Relaxed structures from a DFT study of HF adsorbed on hydroxylated tetragonal SrTiO3(001), SrO-ended, with 3.3 OH that bridge two Sr and 3.3 lattice OH per nm²

They can include metastable forms and reference structures, such as a clean host or a free molecule. Learned potentials proposed many of the starting structures, and made any amorphous part.

A slab (FH17O64Sr24Ti16), relaxed in r2SCAN+rVV10 with the first 52 atoms held:
122
Lattice="11.0046 0 0 0 11.0046 0 0 0 30" pbc="T T F"
H 7.202 3.811 5.001
H 1.052 4.454 5.002
H 1.699 9.312 5
H 6.559 9.95 5.001
O 7.132 3.881 5.954
O 1.125 4.382 5.954
O 1.627 9.383 5.953
O 6.628 9.88 5.954
H 8.071 2.937 6.75
H 2.567 8.441 6.75
H 5.689 10.823 6.749
H 0.185 5.322 6.752
O 5.189 0.32 7.47
O 8.568 2.433 7.471
O 10.689 5.822 7.472
O 3.065 7.939 7.47
Sr 2.659 0.046 7.571
O 10.838 0.168 7.592
O 2.918 2.586 7.591
Sr 0.096 2.71 7.569
Sr 5.461 2.849 7.569
Sr 2.797 5.41 7.571
Sr 8.16 5.549 7.572
O 5.336 5.67 7.591
O 8.421 8.091 7.593
Sr 5.598 8.211 7.57
Sr 10.963 8.352 7.569
Sr 8.299 10.91 7.571
O 6.912 4.096 9.231
O 1.341 4.164 9.23
O 1.41 9.598 9.231
O 6.843 9.667 9.232
Ti 10.989 0.018 9.427
O 6.875 1.38 9.446
Ti 2.769 2.735 9.428
O 9.629 4.127 9.438
Ti 5.487 5.519 9.428
O 1.373 6.882 9.445
Ti 8.273 8.237 9.431
O 4.128 9.629 9.438
Ti 5.491 0.014 9.511
O 1.373 1.379 9.488
Ti 8.268 2.739 9.513
O 4.128 4.127 9.488
Ti 10.993 5.516 9.513
O 6.875 6.882 9.488
Ti 2.765 8.243 9.513
O 9.63 9.63 9.49
O 4.135 1.363 9.721
O 9.615 1.387 9.721
O 4.112 6.889 9.72
O 9.636 6.866 9.723
Sr 2.699 0.046 11.439
Sr 0.057 2.712 11.434
Sr 5.471 2.805 11.429
O 2.593 2.897 11.433
O 8.123 2.931 11.416
O 0.127 5.345 11.427
O 5.651 5.349 11.427
Sr 2.782 5.44 11.438
Sr 8.21 5.548 11.438
Sr 5.55 8.213 11.418
Sr 10.961 8.305 11.444
O 2.631 8.45 11.436
O 0.145 10.842 11.44
O 5.625 10.824 11.433
Sr 8.304 10.958 11.436
O 8.107 8.402 11.453
O 4.173 1.386 13.142
O 4.153 6.941 13.145
O 9.642 1.414 13.16
O 9.647 6.901 13.199
Ti 5.493 0.003 13.341
O 6.927 1.365 13.319
Ti 8.259 2.744 13.325
O 1.391 6.858 13.316
O 1.4 1.353 13.379
Ti 2.784 2.702 13.45
O 4.093 4.148 13.358
O 9.606 4.168 13.403
Ti 5.475 5.506 13.418
Ti 10.977 5.496 13.352
O 6.897 6.848 13.371
Ti 2.709 8.21 13.357
Ti 8.241 8.251 13.437
O 9.6 9.643 13.411
Ti 0.005 0.013 13.459
O 1.317 4.141 13.643
O 6.886 4.082 13.611
O 6.83 9.626 13.594
O 4.117 9.691 13.575
O 1.392 9.581 13.653
Sr 8.259 0.032 15.217
Sr 5.431 8.136 15.215
O 10.841 0.174 15.282
O 2.946 2.559 15.285
Sr 0.096 2.678 15.306
Sr 5.479 2.916 15.335
Sr 2.755 5.351 15.324
O 5.305 5.63 15.262
Sr 8.166 5.551 15.281
O 2.922 7.836 15.348
Sr 10.909 8.367 15.341
O 5.585 0.449 15.38
O 8.557 2.502 15.368
O 10.725 5.836 15.384
O 8.316 8.101 15.356
Sr 2.737 10.955 15.416
H 8.07 2.99 16.112
H 0.179 5.31 16.115
H 2.481 8.379 16.087
H 5.332 10.809 16.081
H 7.747 8.897 16.68
O 7.166 3.925 16.926
O 1.077 4.332 16.919
O 1.552 9.299 16.908
F 4.679 9.669 16.915
O 7.479 9.67 17.267
H 6.521 9.632 17.437
H 1.858 9.226 17.814
H 7.255 3.842 17.876
H 1.012 4.406 17.872

A slab (FH17O64Sr24Ti16), relaxed in r2SCAN+rVV10 with the first 52 atoms held:
122
Lattice="11.0046 0 0 0 11.0046 0 0 0 30" pbc="T T F"
H 7.202 3.811 5.001
H 1.052 4.454 5.002
H 1.699 9.312 5
H 6.559 9.95 5.001
O 7.132 3.881 5.954
O 1.125 4.382 5.954
O 1.627 9.383 5.953
O 6.628 9.88 5.954
H 8.071 2.937 6.75
H 2.567 8.441 6.75
H 5.689 10.823 6.749
H 0.185 5.322 6.752
O 5.189 0.32 7.47
O 8.568 2.433 7.471
O 10.689 5.822 7.472
O 3.065 7.939 7.47
Sr 2.659 0.046 7.571
O 10.838 0.168 7.592
O 2.918 2.586 7.591
Sr 0.096 2.71 7.569
Sr 5.461 2.849 7.569
Sr 2.797 5.41 7.571
Sr 8.16 5.549 7.572
O 5.336 5.67 7.591
O 8.421 8.091 7.593
Sr 5.598 8.211 7.57
Sr 10.963 8.352 7.569
Sr 8.299 10.91 7.571
O 6.912 4.096 9.231
O 1.341 4.164 9.23
O 1.41 9.598 9.231
O 6.843 9.667 9.232
Ti 10.989 0.018 9.427
O 6.875 1.38 9.446
Ti 2.769 2.735 9.428
O 9.629 4.127 9.438
Ti 5.487 5.519 9.428
O 1.373 6.882 9.445
Ti 8.273 8.237 9.431
O 4.128 9.629 9.438
Ti 5.491 0.014 9.511
O 1.373 1.379 9.488
Ti 8.268 2.739 9.513
O 4.128 4.127 9.488
Ti 10.993 5.516 9.513
O 6.875 6.882 9.488
Ti 2.765 8.243 9.513
O 9.63 9.63 9.49
O 4.135 1.363 9.721
O 9.615 1.387 9.721
O 4.112 6.889 9.72
O 9.636 6.866 9.723
Sr 2.742 0.038 11.432
Sr 0.042 2.762 11.436
Sr 5.475 2.799 11.43
O 2.587 2.911 11.414
O 8.131 2.894 11.423
O 5.66 5.328 11.412
O 0.135 5.363 11.423
Sr 2.778 5.459 11.433
Sr 8.204 5.53 11.437
Sr 5.554 8.227 11.433
Sr 10.964 8.261 11.44
O 2.596 8.425 11.435
O 8.136 8.451 11.441
O 5.632 10.841 11.427
O 0.144 10.799 11.483
Sr 8.252 10.969 11.451
O 4.149 1.379 13.139
O 9.668 1.381 13.149
O 4.126 6.898 13.135
O 9.65 6.89 13.147
Ti 10.991 0.024 13.338
O 1.393 1.357 13.332
O 4.124 4.133 13.335
O 6.878 6.858 13.297
Ti 5.488 0.012 13.366
O 6.898 1.363 13.354
Ti 2.764 2.745 13.415
Ti 8.25 2.724 13.364
O 9.628 4.133 13.411
Ti 5.469 5.535 13.394
Ti 10.974 5.531 13.354
O 1.385 6.858 13.389
Ti 2.723 8.253 13.377
O 4.109 9.649 13.45
Ti 8.248 8.236 13.462
O 6.918 4.066 13.608
O 1.34 4.165 13.597
O 6.828 9.651 13.631
O 9.637 9.674 13.564
O 1.381 9.582 13.675
O 5.357 5.633 15.246
Sr 2.691 0.088 15.282
O 2.91 2.631 15.251
Sr 0.097 2.837 15.31
Sr 5.446 2.882 15.291
Sr 2.808 5.404 15.277
Sr 8.118 5.51 15.301
O 8.28 7.976 15.256
Sr 5.557 8.157 15.283
O 0.097 0.409 15.396
O 5.255 0.382 15.377
O 8.56 2.41 15.371
O 10.669 5.786 15.39
O 3.038 7.896 15.372
Sr 10.882 8.335 15.446
Sr 8.201 10.824 15.479
H 8.061 2.9 16.103
H 0.199 5.355 16.136
H 2.584 8.44 16.105
H 5.61 10.815 16.139
H 10.799 10.874 16.16
O 7.131 3.83 16.915
O 1.168 4.474 16.934
O 1.748 9.436 16.852
O 6.372 9.776 16.926
F 9.785 9.867 16.949
H 1.589 9.419 17.797
H 7.204 3.752 17.867
H 1.115 4.531 17.889
H 6.502 9.788 17.875

A slab (FH17O64Sr24Ti16), relaxed in r2SCAN+rVV10 with the first 52 atoms held:
122
Lattice="11.0046 0 0 0 11.0046 0 0 0 30" pbc="T T F"
H 7.202 3.811 5.001
H 1.052 4.454 5.002
H 1.699 9.312 5
H 6.559 9.95 5.001
O 7.132 3.881 5.954
O 1.125 4.382 5.954
O 1.627 9.383 5.953
O 6.628 9.88 5.954
H 8.071 2.937 6.75
H 2.567 8.441 6.75
H 5.689 10.823 6.749
H 0.185 5.322 6.752
O 5.189 0.32 7.47
O 8.568 2.433 7.471
O 10.689 5.822 7.472
O 3.065 7.939 7.47
Sr 2.659 0.046 7.571
O 10.838 0.168 7.592
O 2.918 2.586 7.591
Sr 0.096 2.71 7.569
Sr 5.461 2.849 7.569
Sr 2.797 5.41 7.571
Sr 8.16 5.549 7.572
O 5.336 5.67 7.591
O 8.421 8.091 7.593
Sr 5.598 8.211 7.57
Sr 10.963 8.352 7.569
Sr 8.299 10.91 7.571
O 6.912 4.096 9.231
O 1.341 4.164 9.23
O 1.41 9.598 9.231
O 6.843 9.667 9.232
Ti 10.989 0.018 9.427
O 6.875 1.38 9.446
Ti 2.769 2.735 9.428
O 9.629 4.127 9.438
Ti 5.487 5.519 9.428
O 1.373 6.882 9.445
Ti 8.273 8.237 9.431
O 4.128 9.629 9.438
Ti 5.491 0.014 9.511
O 1.373 1.379 9.488
Ti 8.268 2.739 9.513
O 4.128 4.127 9.488
Ti 10.993 5.516 9.513
O 6.875 6.882 9.488
Ti 2.765 8.243 9.513
O 9.63 9.63 9.49
O 4.135 1.363 9.721
O 9.615 1.387 9.721
O 4.112 6.889 9.72
O 9.636 6.866 9.723
Sr 2.699 0.056 11.435
Sr 0.046 2.717 11.445
Sr 5.479 2.805 11.441
O 2.575 2.897 11.441
O 8.096 2.895 11.424
O 0.18 5.365 11.435
O 5.646 5.365 11.434
Sr 2.794 5.459 11.436
Sr 8.206 5.532 11.433
Sr 5.55 8.211 11.439
Sr 10.963 8.304 11.422
O 2.606 8.404 11.447
O 8.071 8.395 11.414
O 0.182 10.854 11.427
O 5.642 10.857 11.432
Sr 8.288 10.954 11.422
O 9.622 1.382 13.108
O 9.661 6.888 13.146
O 4.131 1.364 13.164
O 4.118 6.918 13.223
Ti 5.508 0.02 13.341
O 4.109 4.154 13.331
O 9.586 4.172 13.338
Ti 2.742 8.262 13.333
O 9.609 9.614 13.289
Ti 10.976 0.02 13.44
O 6.895 1.368 13.419
Ti 8.305 2.73 13.36
Ti 2.762 2.765 13.438
Ti 5.5 5.508 13.437
Ti 10.982 5.474 13.368
O 6.885 6.858 13.363
Ti 8.27 8.234 13.404
O 1.375 1.365 13.467
O 1.399 6.877 13.473
O 4.126 9.637 13.459
O 6.897 4.074 13.636
O 1.41 9.599 13.632
O 6.83 9.65 13.606
O 1.309 4.139 13.667
Sr 2.779 0.112 15.241
Sr 10.89 8.316 15.201
O 10.718 10.999 15.245
O 2.984 2.671 15.261
Sr 5.474 2.871 15.318
Sr 2.807 5.438 15.279
Sr 8.156 5.536 15.294
O 5.346 5.65 15.282
O 8.397 8.102 15.252
Sr 5.594 8.194 15.273
Sr 8.247 10.89 15.296
O 5.262 0.343 15.399
O 8.674 2.44 15.371
O 10.654 5.804 15.387
O 3.021 8.043 15.533
Sr 0.323 2.517 15.635
H 8.157 2.918 16.09
H 0.171 5.341 16.114
H 5.7 10.806 16.135
H 2.502 8.464 16.232
O 7.181 3.843 16.905
O 1.193 4.514 16.945
O 6.571 9.822 16.932
F 1.47 0.885 17.155
O 1.125 9.45 17.27
H 1.113 10.482 17.276
H 7.25 3.779 17.858
H 1.172 4.516 17.903
H 6.515 9.901 17.885
H 1.359 9.197 18.166

A slab (FH17O64Sr24Ti16), relaxed in r2SCAN+rVV10 with the first 52 atoms held:
122
Lattice="11.0046 0 0 0 11.0046 0 0 0 30" pbc="T T F"
H 7.202 3.811 5.001
H 1.052 4.454 5.002
H 1.699 9.312 5
H 6.559 9.95 5.001
O 7.132 3.881 5.954
O 1.125 4.382 5.954
O 1.627 9.383 5.953
O 6.628 9.88 5.954
H 8.071 2.937 6.75
H 2.567 8.441 6.75
H 5.689 10.823 6.749
H 0.185 5.322 6.752
O 5.189 0.32 7.47
O 8.568 2.433 7.471
O 10.689 5.822 7.472
O 3.065 7.939 7.47
Sr 2.659 0.046 7.571
O 10.838 0.168 7.592
O 2.918 2.586 7.591
Sr 0.096 2.71 7.569
Sr 5.461 2.849 7.569
Sr 2.797 5.41 7.571
Sr 8.16 5.549 7.572
O 5.336 5.67 7.591
O 8.421 8.091 7.593
Sr 5.598 8.211 7.57
Sr 10.963 8.352 7.569
Sr 8.299 10.91 7.571
O 6.912 4.096 9.231
O 1.341 4.164 9.23
O 1.41 9.598 9.231
O 6.843 9.667 9.232
Ti 10.989 0.018 9.427
O 6.875 1.38 9.446
Ti 2.769 2.735 9.428
O 9.629 4.127 9.438
Ti 5.487 5.519 9.428
O 1.373 6.882 9.445
Ti 8.273 8.237 9.431
O 4.128 9.629 9.438
Ti 5.491 0.014 9.511
O 1.373 1.379 9.488
Ti 8.268 2.739 9.513
O 4.128 4.127 9.488
Ti 10.993 5.516 9.513
O 6.875 6.882 9.488
Ti 2.765 8.243 9.513
O 9.63 9.63 9.49
O 4.135 1.363 9.721
O 9.615 1.387 9.721
O 4.112 6.889 9.72
O 9.636 6.866 9.723
Sr 2.704 0.037 11.435
Sr 0.053 2.72 11.434
Sr 5.464 2.801 11.434
O 2.604 2.908 11.432
O 8.086 2.89 11.433
O 5.658 5.347 11.431
O 0.149 5.362 11.43
Sr 2.787 5.451 11.433
Sr 8.203 5.544 11.44
Sr 5.557 8.211 11.43
Sr 10.962 8.302 11.435
O 2.597 8.405 11.427
O 8.098 8.412 11.435
O 0.16 10.85 11.427
O 5.659 10.867 11.439
Sr 8.297 10.953 11.429
O 9.603 1.373 13.143
O 4.111 6.888 13.148
O 4.139 1.355 13.175
O 9.628 6.871 13.171
Ti 5.51 0.003 13.344
O 1.374 1.387 13.35
Ti 2.758 8.243 13.342
Ti 0 0.019 13.422
Ti 2.772 2.728 13.437
Ti 8.282 2.763 13.356
O 4.131 4.118 13.373
O 9.634 4.125 13.374
Ti 5.489 5.509 13.435
Ti 10.992 5.522 13.353
O 1.361 6.885 13.41
O 6.875 6.881 13.377
O 4.127 9.622 13.411
O 9.647 9.622 13.376
O 6.861 1.381 13.489
Ti 8.264 8.246 13.45
O 6.914 4.098 13.636
O 1.344 4.171 13.636
O 1.413 9.602 13.621
O 6.854 9.671 13.61
Sr 2.645 0.026 15.311
O 10.885 0.188 15.262
O 2.907 2.576 15.278
Sr 0.126 2.726 15.315
Sr 5.455 2.805 15.291
Sr 2.806 5.405 15.301
Sr 8.118 5.567 15.341
O 5.331 5.662 15.265
O 8.369 8.148 15.3
Sr 5.526 8.202 15.25
Sr 10.95 8.349 15.296
Sr 8.378 10.991 15.25
O 5.166 0.168 15.447
O 8.619 2.507 15.373
O 10.662 5.807 15.39
O 3.024 7.931 15.377
H 8.071 2.959 16.099
H 0.175 5.33 16.114
H 2.545 8.427 16.118
H 5.797 0.022 16.185
O 7.104 3.847 16.891
O 1.14 4.413 16.916
O 1.611 9.36 16.915
F 7.074 10.788 17.206
O 5.908 8.634 17.719
H 6.421 9.498 17.679
H 7.18 3.694 17.835
H 1.068 4.479 17.869
H 1.651 9.305 17.871
H 5.395 8.649 18.528

A slab (FH17O64Sr24Ti16), relaxed in r2SCAN+rVV10 with the first 52 atoms held:
122
Lattice="11.0046 0 0 0 11.0046 0 0 0 30" pbc="T T F"
H 7.202 3.811 5.001
H 1.052 4.454 5.002
H 1.699 9.312 5
H 6.559 9.95 5.001
O 7.132 3.881 5.954
O 1.125 4.382 5.954
O 1.627 9.383 5.953
O 6.628 9.88 5.954
H 8.071 2.937 6.75
H 2.567 8.441 6.75
H 5.689 10.823 6.749
H 0.185 5.322 6.752
O 5.189 0.32 7.47
O 8.568 2.433 7.471
O 10.689 5.822 7.472
O 3.065 7.939 7.47
Sr 2.659 0.046 7.571
O 10.838 0.168 7.592
O 2.918 2.586 7.591
Sr 0.096 2.71 7.569
Sr 5.461 2.849 7.569
Sr 2.797 5.41 7.571
Sr 8.16 5.549 7.572
O 5.336 5.67 7.591
O 8.421 8.091 7.593
Sr 5.598 8.211 7.57
Sr 10.963 8.352 7.569
Sr 8.299 10.91 7.571
O 6.912 4.096 9.231
O 1.341 4.164 9.23
O 1.41 9.598 9.231
O 6.843 9.667 9.232
Ti 10.989 0.018 9.427
O 6.875 1.38 9.446
Ti 2.769 2.735 9.428
O 9.629 4.127 9.438
Ti 5.487 5.519 9.428
O 1.373 6.882 9.445
Ti 8.273 8.237 9.431
O 4.128 9.629 9.438
Ti 5.491 0.014 9.511
O 1.373 1.379 9.488
Ti 8.268 2.739 9.513
O 4.128 4.127 9.488
Ti 10.993 5.516 9.513
O 6.875 6.882 9.488
Ti 2.765 8.243 9.513
O 9.63 9.63 9.49
O 4.135 1.363 9.721
O 9.615 1.387 9.721
O 4.112 6.889 9.72
O 9.636 6.866 9.723
Sr 2.702 0.041 11.435
Sr 0.052 2.716 11.433
Sr 5.468 2.799 11.434
O 2.596 2.9 11.432
O 8.107 2.911 11.427
O 5.659 5.345 11.427
O 0.138 5.351 11.43
Sr 2.783 5.451 11.434
Sr 8.206 5.547 11.436
Sr 5.555 8.21 11.427
Sr 10.965 8.305 11.44
O 2.618 8.427 11.432
O 8.096 8.41 11.435
O 5.637 10.845 11.439
O 0.157 10.851 11.431
Sr 8.296 10.951 11.432
O 9.621 1.394 13.149
O 4.131 6.906 13.143
O 4.149 1.365 13.174
O 9.637 6.881 13.172
Ti 8.266 2.748 13.342
O 4.116 4.13 13.349
Ti 5.501 11 13.344
Ti 10.999 0.015 13.435
O 1.387 1.372 13.374
O 6.887 1.376 13.406
Ti 2.775 2.732 13.437
O 9.623 4.144 13.415
Ti 5.483 5.505 13.422
Ti 10.987 5.517 13.353
O 1.38 6.874 13.368
O 6.887 6.861 13.377
Ti 2.742 8.227 13.356
O 9.626 9.634 13.376
Ti 8.262 8.245 13.451
O 4.121 9.648 13.494
O 6.905 4.09 13.621
O 1.332 4.159 13.635
O 1.405 9.593 13.636
O 6.836 9.654 13.61
Sr 8.305 10.983 15.25
Sr 2.698 0.05 15.291
O 10.845 0.172 15.265
O 2.929 2.598 15.277
Sr 0.097 2.697 15.3
Sr 5.478 2.86 15.311
Sr 2.776 5.376 15.315
O 5.315 5.623 15.262
Sr 8.161 5.559 15.295
Sr 5.516 8.131 15.252
O 8.361 8.141 15.302
Sr 10.942 8.392 15.341
O 5.335 0.341 15.444
O 8.574 2.479 15.378
O 10.704 5.849 15.39
O 2.994 7.886 15.372
H 8.081 2.959 16.119
H 0.174 5.329 16.114
H 2.544 8.436 16.098
H 5.479 10.713 16.183
O 7.149 3.894 16.916
O 1.088 4.361 16.916
O 1.658 9.405 16.891
F 5.714 9.44 17.204
H 6.991 10.119 17.682
O 7.848 10.644 17.722
H 1.811 9.329 17.834
H 7.205 3.859 17.872
H 1.022 4.433 17.869
H 7.802 0.191 18.503

A slab (FH17O64Sr24Ti16), relaxed in r2SCAN+rVV10 with the first 52 atoms held:
122
Lattice="11.0046 0 0 0 11.0046 0 0 0 30" pbc="T T F"
H 7.202 3.811 5.001
H 1.052 4.454 5.002
H 1.699 9.312 5
H 6.559 9.95 5.001
O 7.132 3.881 5.954
O 1.125 4.382 5.954
O 1.627 9.383 5.953
O 6.628 9.88 5.954
H 8.071 2.937 6.75
H 2.567 8.441 6.75
H 5.689 10.823 6.749
H 0.185 5.322 6.752
O 5.189 0.32 7.47
O 8.568 2.433 7.471
O 10.689 5.822 7.472
O 3.065 7.939 7.47
Sr 2.659 0.046 7.571
O 10.838 0.168 7.592
O 2.918 2.586 7.591
Sr 0.096 2.71 7.569
Sr 5.461 2.849 7.569
Sr 2.797 5.41 7.571
Sr 8.16 5.549 7.572
O 5.336 5.67 7.591
O 8.421 8.091 7.593
Sr 5.598 8.211 7.57
Sr 10.963 8.352 7.569
Sr 8.299 10.91 7.571
O 6.912 4.096 9.231
O 1.341 4.164 9.23
O 1.41 9.598 9.231
O 6.843 9.667 9.232
Ti 10.989 0.018 9.427
O 6.875 1.38 9.446
Ti 2.769 2.735 9.428
O 9.629 4.127 9.438
Ti 5.487 5.519 9.428
O 1.373 6.882 9.445
Ti 8.273 8.237 9.431
O 4.128 9.629 9.438
Ti 5.491 0.014 9.511
O 1.373 1.379 9.488
Ti 8.268 2.739 9.513
O 4.128 4.127 9.488
Ti 10.993 5.516 9.513
O 6.875 6.882 9.488
Ti 2.765 8.243 9.513
O 9.63 9.63 9.49
O 4.135 1.363 9.721
O 9.615 1.387 9.721
O 4.112 6.889 9.72
O 9.636 6.866 9.723
Sr 2.703 0.044 11.423
Sr 0.051 2.716 11.421
Sr 5.474 2.799 11.431
O 2.612 2.934 11.414
O 8.115 2.914 11.423
O 0.145 5.359 11.431
O 5.641 5.36 11.434
Sr 2.795 5.455 11.441
Sr 8.2 5.527 11.443
Sr 5.547 8.21 11.435
Sr 10.952 8.306 11.436
O 2.607 8.406 11.447
O 8.108 8.432 11.441
O 0.153 10.826 11.427
O 5.637 10.824 11.436
Sr 8.288 10.96 11.445
O 4.119 1.347 13.148
O 9.625 1.386 13.108
O 4.088 6.89 13.222
O 9.642 6.876 13.163
O 1.392 1.398 13.291
O 6.834 1.421 13.333
Ti 10.985 5.496 13.342
O 6.852 6.897 13.331
Ti 2.745 8.263 13.332
Ti 5.532 0.02 13.368
Ti 10.987 0.029 13.44
Ti 2.773 2.735 13.404
Ti 8.275 2.698 13.36
O 4.147 4.122 13.362
O 9.637 4.113 13.424
Ti 5.499 5.505 13.438
Ti 8.243 8.243 13.438
O 1.369 6.882 13.453
O 4.129 9.609 13.478
O 9.64 9.632 13.467
O 6.932 4.109 13.635
O 1.356 4.177 13.606
O 1.408 9.597 13.632
O 6.868 9.698 13.669
Sr 2.692 0.117 15.201
O 0.005 0.286 15.246
Sr 10.895 8.229 15.242
O 2.904 2.61 15.252
Sr 0.115 2.757 15.295
Sr 5.471 2.85 15.294
Sr 2.811 5.41 15.274
Sr 8.137 5.531 15.317
O 5.355 5.659 15.282
O 8.335 8.022 15.261
Sr 5.568 8.197 15.28
O 5.206 0.354 15.387
O 8.565 2.329 15.371
O 10.667 5.748 15.399
O 2.963 7.979 15.531
Sr 8.489 10.681 15.64
H 8.087 2.848 16.09
H 0.2 5.306 16.134
H 5.667 10.834 16.114
H 2.544 8.501 16.229
O 7.165 3.826 16.904
O 1.179 4.43 16.931
O 6.489 9.81 16.947
F 10.12 9.535 17.16
H 0.525 9.891 17.274
O 1.558 9.877 17.265
H 7.228 3.756 17.858
H 1.101 4.482 17.884
H 6.487 9.833 17.905
H 1.812 9.634 18.16

A slab (FH17O64Sr24Ti16), relaxed in r2SCAN+rVV10 with the first 52 atoms held:
122
Lattice="11.0046 0 0 0 11.0046 0 0 0 30" pbc="T T F"
H 7.202 3.811 5.001
H 1.052 4.454 5.002
H 1.699 9.312 5
H 6.559 9.95 5.001
O 7.132 3.881 5.954
O 1.125 4.382 5.954
O 1.627 9.383 5.953
O 6.628 9.88 5.954
H 8.071 2.937 6.75
H 2.567 8.441 6.75
H 5.689 10.823 6.749
H 0.185 5.322 6.752
O 5.189 0.32 7.47
O 8.568 2.433 7.471
O 10.689 5.822 7.472
O 3.065 7.939 7.47
Sr 2.659 0.046 7.571
O 10.838 0.168 7.592
O 2.918 2.586 7.591
Sr 0.096 2.71 7.569
Sr 5.461 2.849 7.569
Sr 2.797 5.41 7.571
Sr 8.16 5.549 7.572
O 5.336 5.67 7.591
O 8.421 8.091 7.593
Sr 5.598 8.211 7.57
Sr 10.963 8.352 7.569
Sr 8.299 10.91 7.571
O 6.912 4.096 9.231
O 1.341 4.164 9.23
O 1.41 9.598 9.231
O 6.843 9.667 9.232
Ti 10.989 0.018 9.427
O 6.875 1.38 9.446
Ti 2.769 2.735 9.428
O 9.629 4.127 9.438
Ti 5.487 5.519 9.428
O 1.373 6.882 9.445
Ti 8.273 8.237 9.431
O 4.128 9.629 9.438
Ti 5.491 0.014 9.511
O 1.373 1.379 9.488
Ti 8.268 2.739 9.513
O 4.128 4.127 9.488
Ti 10.993 5.516 9.513
O 6.875 6.882 9.488
Ti 2.765 8.243 9.513
O 9.63 9.63 9.49
O 4.135 1.363 9.721
O 9.615 1.387 9.721
O 4.112 6.889 9.72
O 9.636 6.866 9.723
Sr 2.706 0.046 11.437
Sr 0.053 2.728 11.443
Sr 5.46 2.801 11.44
O 2.611 2.897 11.433
O 8.108 2.897 11.432
O 0.138 5.342 11.423
O 5.64 5.323 11.414
Sr 2.78 5.457 11.432
Sr 8.201 5.538 11.422
Sr 5.55 8.212 11.421
Sr 10.971 8.301 11.445
O 2.616 8.439 11.435
O 8.099 8.438 11.427
O 0.144 10.831 11.442
O 5.646 10.857 11.448
Sr 8.307 10.955 11.436
O 4.136 6.912 13.147
O 9.633 6.872 13.107
O 4.165 1.368 13.223
O 9.616 1.382 13.164
O 1.402 1.359 13.332
Ti 8.273 2.76 13.343
O 1.42 6.835 13.332
O 6.862 6.858 13.29
Ti 5.509 10.997 13.332
Ti 0.011 0.012 13.438
Ti 2.756 2.75 13.438
O 4.104 4.136 13.362
O 9.619 4.146 13.424
Ti 5.48 5.522 13.404
Ti 10.983 5.557 13.36
Ti 2.722 8.235 13.369
Ti 8.272 8.227 13.44
O 6.885 1.375 13.454
O 9.616 9.63 13.467
O 4.122 9.654 13.478
O 1.32 4.147 13.636
O 6.896 4.079 13.606
O 6.844 9.664 13.632
O 1.384 9.563 13.668
Sr 8.362 0.027 15.242
O 8.247 7.971 15.245
Sr 5.561 8.14 15.2
Sr 2.685 0.06 15.28
O 10.922 0.234 15.261
O 2.897 2.599 15.282
Sr 0.116 2.724 15.317
Sr 5.442 2.846 15.274
Sr 2.781 5.405 15.294
Sr 8.139 5.499 15.295
O 5.348 5.646 15.252
O 8.591 2.509 15.399
O 10.694 5.929 15.37
O 3.047 7.901 15.387
O 5.29 0.276 15.533
Sr 10.768 8.582 15.64
H 8.052 2.951 16.135
H 0.165 5.409 16.089
H 2.586 8.426 16.113
H 5.707 10.76 16.233
O 7.073 3.827 16.931
O 1.086 4.43 16.904
O 1.765 9.45 16.947
F 9.135 9.726 17.159
O 6.693 9.379 17.268
H 7.725 9.366 17.276
H 7.15 3.772 17.884
H 1.022 4.499 17.857
H 1.768 9.426 17.905
H 6.437 9.617 18.164
